Relaxed structures from a DFT study of these cases:
- Si in place of one Mo atom 1.1 Å below the Si-terminated tetragonal MoSi2(112) surface
- Si in place of one Mo atom 3.1 Å below the Si-terminated tetragonal MoSi2(112) surface
- Si in place of one Mo atom 5.0 Å below the Si-terminated tetragonal MoSi2(112) surface

They can include metastable forms, forms that only their symmetry keeps from distorting, and reference structures, such as a clean host or a free molecule. Many lattices were held, and may come from another functional. Learned potentials proposed many of the starting structures, and made any amorphous part.

A slab (19 Mo and 49 Si atoms), relaxed in rev-vdW-DF2 with the first 20 atoms held:
68
Lattice="9.0932 0 0 -4.5466 9.0856 0 0 0 24" pbc="T T F"
Si 2.273 3.452 5.5
Si 6.82 3.452 5.5
Si -2.273 7.995 5.5
Si 2.273 7.995 5.5
Si 0 2.289 6.172
Si 4.546 2.289 6.172
Si 0 6.832 6.172
Si 4.546 6.832 6.172
Mo 2.273 1.168 6.82
Mo 6.82 1.168 6.82
Mo -2.273 5.711 6.82
Mo 2.273 5.711 6.82
Si 0 0.047 7.468
Si 4.546 0.047 7.468
Si 0 4.59 7.468
Si 4.546 4.59 7.468
Si 2.273 3.426 8.141
Si 6.82 3.426 8.141
Si -2.273 7.969 8.141
Si 2.273 7.969 8.141
Mo 0.009 2.294 8.8
Mo 4.539 2.293 8.805
Mo -0.003 6.836 8.804
Mo 4.551 6.837 8.791
Si 2.273 1.16 9.401
Si 6.82 1.164 9.396
Si -2.27 5.704 9.408
Si 2.273 5.709 9.395
Si 4.546 0.001 10.102
Si 9.089 0.005 10.087
Si -0.003 4.554 10.118
Si 4.556 4.552 10.093
Mo 2.268 7.97 10.738
Mo 2.271 3.435 10.777
Mo 6.827 3.419 10.754
Mo -2.271 7.956 10.797
Si -0.009 2.311 11.41
Si 4.566 2.298 11.416
Si -0.01 6.835 11.436
Si 4.554 6.832 11.389
Si 6.809 1.146 12.079
Si 2.267 1.166 12.063
Si -2.266 5.657 12.059
Si 2.273 5.699 12.064
Mo 4.536 0.005 12.736
Mo 9.085 0.009 12.694
Mo 4.565 4.564 12.691
Mo -0.017 4.561 12.776
Si 2.394 3.448 13.333
Si 2.264 7.95 13.31
Si 6.783 3.455 13.397
Si -2.275 8.066 13.413
Si -0.122 2.166 14.05
Si 4.506 6.847 13.985
Si 4.519 2.249 14.127
Si 0.103 6.81 14.126
Mo 6.793 1.042 14.636
Mo 2.22 1.243 14.595
Mo 2.356 5.72 14.607
Si -0.977 4.719 15.186
Si -4.47 9.051 15.326
Si -0.136 9.054 15.349
Si 4.713 4.845 15.351
Si -2.495 6.653 15.446
Si 1.296 3.588 15.487
Si 2.377 7.885 15.827
Si 6.428 3.121 15.905
Si -2.271 8.68 16.661

A slab (19 Mo and 49 Si atoms), relaxed in rev-vdW-DF2 with the first 20 atoms held:
68
Lattice="9.0932 0 0 -4.5466 9.0856 0 0 0 24" pbc="T T F"
Si 2.273 3.452 5.5
Si 6.82 3.452 5.5
Si -2.273 7.995 5.5
Si 2.273 7.995 5.5
Si 0 2.289 6.172
Si 4.546 2.289 6.172
Si 0 6.832 6.172
Si 4.546 6.832 6.172
Mo 2.273 1.168 6.82
Mo 6.82 1.168 6.82
Mo -2.273 5.711 6.82
Mo 2.273 5.711 6.82
Si 0 0.047 7.468
Si 4.546 0.047 7.468
Si 0 4.59 7.468
Si 4.546 4.59 7.468
Si 2.273 3.426 8.141
Si 6.82 3.426 8.141
Si -2.273 7.969 8.141
Si 2.273 7.969 8.141
Mo 0.004 2.296 8.8
Mo 4.543 2.293 8.799
Mo -0.003 6.835 8.805
Mo 4.549 6.838 8.795
Si 2.271 1.161 9.402
Si 6.82 1.163 9.392
Si -2.273 5.703 9.405
Si 2.273 5.706 9.398
Si -0.002 0.015 10.094
Si 4.55 0.004 10.093
Si 0 4.549 10.113
Si 4.546 4.55 10.099
Mo 6.822 3.43 10.743
Mo 2.277 7.969 10.741
Mo 2.27 3.429 10.77
Mo -2.28 7.949 10.771
Si -0.005 2.315 11.433
Si 4.547 2.291 11.408
Si 0.008 6.829 11.434
Si 4.537 6.841 11.423
Si 2.273 1.149 12.086
Si 6.815 1.159 12.055
Si -2.303 5.64 12.065
Si 2.28 5.687 12.069
Mo -0.013 0.049 12.704
Mo 4.528 4.533 12.715
Mo 0.008 9.082 12.696
Mo 0.003 4.571 12.786
Si 6.811 3.429 13.336
Si -2.255 7.998 13.254
Si 2.313 7.973 13.308
Si 2.266 3.372 13.364
Si 4.519 2.253 14.102
Si 4.533 6.8 14.073
Si 0 2.283 14.181
Si 0.173 6.881 14.175
Mo 2.279 1.003 14.645
Mo 6.785 1.171 14.601
Mo 2.342 5.665 14.597
Si -1.572 5.338 14.948
Si 4.574 0.014 15.361
Si 9.021 0.123 15.357
Si 4.432 4.55 15.409
Si 0.409 4.356 15.526
Si -2.737 7.41 15.497
Si 2.316 7.9 15.787
Si 2.506 3.154 15.866
Si 6.408 3.296 15.889

A slab (19 Mo and 49 Si atoms), relaxed in rev-vdW-DF2 with the first 20 atoms held:
68
Lattice="9.0932 0 0 -4.5466 9.0856 0 0 0 24" pbc="T T F"
Si 2.273 3.452 5.5
Si 6.82 3.452 5.5
Si -2.273 7.995 5.5
Si 2.273 7.995 5.5
Si 0 2.289 6.172
Si 4.546 2.289 6.172
Si 0 6.832 6.172
Si 4.546 6.832 6.172
Mo 2.273 1.168 6.82
Mo 6.82 1.168 6.82
Mo -2.273 5.711 6.82
Mo 2.273 5.711 6.82
Si 0 0.047 7.468
Si 4.546 0.047 7.468
Si 0 4.59 7.468
Si 4.546 4.59 7.468
Si 2.273 3.426 8.141
Si 6.82 3.426 8.141
Si -2.273 7.969 8.141
Si 2.273 7.969 8.141
Mo 0 2.289 8.829
Mo 4.547 2.281 8.827
Mo 4.547 6.816 8.817
Mo 0 6.854 8.874
Si 2.29 1.172 9.416
Si 6.803 1.173 9.416
Si -2.27 5.696 9.418
Si 2.269 5.696 9.418
Si 4.546 9.065 9.887
Si 4.548 0.013 10.132
Si 4.546 4.501 10.095
Si 0 4.552 10.125
Mo 2.275 3.415 10.787
Mo 6.819 3.413 10.788
Mo -2.344 7.988 10.83
Mo 2.344 7.988 10.83
Si 4.547 6.689 11.338
Si 0.002 2.35 11.44
Si 4.547 2.318 11.461
Si 0.001 6.835 11.491
Si 2.332 1.169 12.138
Si 6.764 1.167 12.139
Si -2.263 5.667 12.134
Si 2.263 5.667 12.135
Si 4.548 9.003 12.276
Mo 4.548 0.026 12.722
Mo 0 4.512 12.744
Mo 4.55 4.572 12.744
Si 2.259 3.409 13.411
Si 6.837 3.409 13.41
Si -2.06 7.906 13.387
Si 2.06 7.904 13.387
Si 4.548 2.293 14.179
Si 4.546 6.662 14.424
Si 0.001 2.461 14.467
Si 0.002 6.917 14.516
Si 0.003 0.026 14.647
Mo 2.318 1.136 14.664
Mo 6.778 1.137 14.666
Mo -2.265 5.672 14.678
Mo 2.262 5.668 14.675
Si 4.549 0.073 15.406
Si 4.553 4.454 15.373
Si 0.004 4.624 15.406
Si -2.603 7.967 15.842
Si 2.625 7.964 15.834
Si 2.303 3.344 15.987
Si 6.812 3.344 15.991

A slab (19 Mo and 49 Si atoms), relaxed in rev-vdW-DF2 with the first 20 atoms held:
68
Lattice="9.0932 0 0 -4.5466 9.0856 0 0 0 24" pbc="T T F"
Si 2.273 3.452 5.5
Si 6.82 3.452 5.5
Si -2.273 7.995 5.5
Si 2.273 7.995 5.5
Si 0 2.289 6.172
Si 4.546 2.289 6.172
Si 0 6.832 6.172
Si 4.546 6.832 6.172
Mo 2.273 1.168 6.82
Mo 6.82 1.168 6.82
Mo -2.273 5.711 6.82
Mo 2.273 5.711 6.82
Si 0 0.047 7.468
Si 4.546 0.047 7.468
Si 0 4.59 7.468
Si 4.546 4.59 7.468
Si 2.273 3.426 8.141
Si 6.82 3.426 8.141
Si -2.273 7.969 8.141
Si 2.273 7.969 8.141
Mo 0 2.294 8.797
Mo 4.547 2.295 8.792
Mo -0.003 6.838 8.818
Mo 4.549 6.834 8.78
Si 2.276 1.154 9.397
Si 6.817 1.154 9.394
Si -2.282 5.699 9.401
Si 2.281 5.7 9.399
Si 4.552 0.018 10.108
Si 0.001 4.541 10.109
Si 4.545 4.559 10.099
Si 0 0.014 10.188
Mo 2.278 3.412 10.748
Mo 6.813 3.411 10.749
Mo 2.277 7.96 10.748
Mo -2.277 7.96 10.759
Si 0.004 2.312 11.416
Si 4.549 2.286 11.426
Si 0.005 6.84 11.442
Si 4.546 6.877 11.394
Si 2.212 1.102 12.068
Si 6.907 1.107 12.06
Si -2.281 5.683 12.076
Si 2.273 5.679 12.06
Mo 4.564 0.012 12.728
Mo -0.005 4.545 12.706
Mo 4.549 4.588 12.699
Si 2.251 3.374 13.315
Si 6.835 3.402 13.299
Si -2.139 7.936 13.312
Si 2.217 7.928 13.323
Si 4.547 2.274 14.133
Si 9.077 0.008 14.153
Si 4.483 6.679 14.23
Si -0.016 6.825 14.2
Si 0.01 2.459 14.367
Mo 2.302 1.105 14.605
Mo 6.869 1.122 14.632
Mo 2.248 5.619 14.597
Mo -2.298 5.67 14.652
Si 4.493 4.496 15.317
Si 4.541 0.041 15.373
Si -0.022 4.627 15.364
Si 2.229 3.323 15.846
Si 6.69 3.351 15.775
Si -2.988 7.964 15.79
Si 2.054 7.804 15.9
Si 8.516 0.005 16.589

A slab (19 Mo and 49 Si atoms), relaxed in rev-vdW-DF2 with the first 20 atoms held:
68
Lattice="9.0932 0 0 -4.5466 9.0856 0 0 0 24" pbc="T T F"
Si 2.273 3.452 5.5
Si 6.82 3.452 5.5
Si -2.273 7.995 5.5
Si 2.273 7.995 5.5
Si 0 2.289 6.172
Si 4.546 2.289 6.172
Si 0 6.832 6.172
Si 4.546 6.832 6.172
Mo 2.273 1.168 6.82
Mo 6.82 1.168 6.82
Mo -2.273 5.711 6.82
Mo 2.273 5.711 6.82
Si 0 0.047 7.468
Si 4.546 0.047 7.468
Si 0 4.59 7.468
Si 4.546 4.59 7.468
Si 2.273 3.426 8.141
Si 6.82 3.426 8.141
Si -2.273 7.969 8.141
Si 2.273 7.969 8.141
Mo -0.005 2.28 8.826
Mo 4.551 2.279 8.826
Mo -0.003 6.84 8.811
Mo 4.55 6.84 8.81
Si 2.273 5.703 9.348
Si 2.273 1.183 9.403
Si 6.82 1.211 9.384
Si -2.273 5.703 9.417
Si 0.066 0.007 10.086
Si 4.48 0.007 10.087
Si 0.002 4.563 10.1
Si 4.543 4.563 10.099
Mo 6.817 3.42 10.775
Mo 2.274 3.463 10.752
Mo -2.274 7.979 10.76
Si 2.273 8.131 11.07
Si -0.067 6.847 11.434
Si 4.615 6.847 11.434
Si 0.006 2.317 11.457
Si 4.541 2.318 11.459
Si 2.272 1.15 12.08
Si -2.273 5.687 12.099
Si 6.818 1.277 12.222
Si 2.272 5.68 12.152
Mo 4.594 0.011 12.687
Mo 9.043 0.009 12.685
Mo 0.003 4.587 12.701
Mo 4.541 4.589 12.702
Si 2.273 3.417 13.347
Si -2.274 7.952 13.344
Si 6.819 3.466 13.401
Si 2.269 7.992 13.602
Si -0.001 2.339 14.275
Si 4.544 2.338 14.275
Si -0.006 6.864 14.282
Si 4.551 6.864 14.283
Mo 2.269 1.119 14.605
Mo 6.818 1.168 14.687
Mo -2.275 5.687 14.652
Mo 2.27 5.676 14.655
Si 4.565 0.027 15.339
Si 9.076 0.028 15.338
Si -0.003 4.578 15.33
Si 4.535 4.574 15.328
Si 2.239 3.353 15.87
Si 6.79 3.391 15.946
Si -2.27 7.921 15.883
Si 2.29 7.908 16.089
